Relaxed structures: P4/mmm MnPd(001) on Fm-3m PbS(100)

1 cell of MnPd(001) on 1 of PbS(100), with [1-10] along [011]; the film is strained by +4.6% and +4.6% in the plane and −5.1% along its normal. The learned potential PET-MAD placed the film on the substrate, for up to three pairs of terminations. DFT then relaxed up to 6 Å on each side of the interface, with the rest of the substrate held and the rest of the film rigid, and the same atoms of each slab alone.

The interface (8 Mn, 8 Pb, 8 Pd and 8 S atoms), relaxed in r2SCAN+rVV10:
32
Lattice="4.2033 0 0 0 4.2033 0 0 0 48" pbc="T T F"
S 0.006 0.008 6.614
Pb 2.106 2.104 6.567
S 2.107 2.099 9.345
Pb 0.003 4.201 9.389
S 0 0 12.498
Pb 2.102 2.102 12.498
Pb 0 0 15.47
S 2.102 2.102 15.47
S 0 0 18.442
Pb 2.102 2.102 18.442
Pb 0 0 21.414
S 2.102 2.102 21.414
Pb 2.093 2.078 24.303
S 0.01 4.199 24.387
Pb 2.138 4.158 27.02
S 0.035 2.066 28.19
Mn 2.137 2.041 29.577
Mn 0.049 4.16 29.588
Pd 2.147 4.147 31.29
Pd 0.037 2.052 31.378
Mn 2.14 2.044 33.027
Mn 0.045 4.152 33.028
Pd 0.042 2.046 34.719
Pd 2.143 4.148 34.719
Mn 2.143 2.046 36.428
Mn 0.042 4.148 36.428
Pd 0.042 2.046 38.136
Pd 2.143 4.148 38.136
Mn 2.143 2.046 39.845
Mn 0.042 4.148 39.845
Pd 0.042 2.046 41.554
Pd 2.143 4.148 41.554

The strained slab of P4/mmm MnPd(001) alone (8 Mn and 8 Pd atoms), relaxed in r2SCAN+rVV10:
16
Lattice="4.2033 0 0 0 4.2033 0 0 0 25.6" pbc="T T F"
Mn 2.155 2.027 6.808
Mn 0.053 4.128 6.808
Pd 0.053 2.027 8.481
Pd 2.155 4.128 8.481
Mn 2.155 2.027 10.237
Mn 0.053 4.129 10.237
Pd 0.053 2.027 11.946
Pd 2.155 4.128 11.946
Mn 2.155 2.027 13.654
Mn 0.053 4.128 13.654
Pd 0.053 2.027 15.363
Pd 2.155 4.128 15.363
Mn 2.155 2.027 17.072
Mn 0.053 4.128 17.072
Pd 0.053 2.027 18.781
Pd 2.155 4.128 18.781
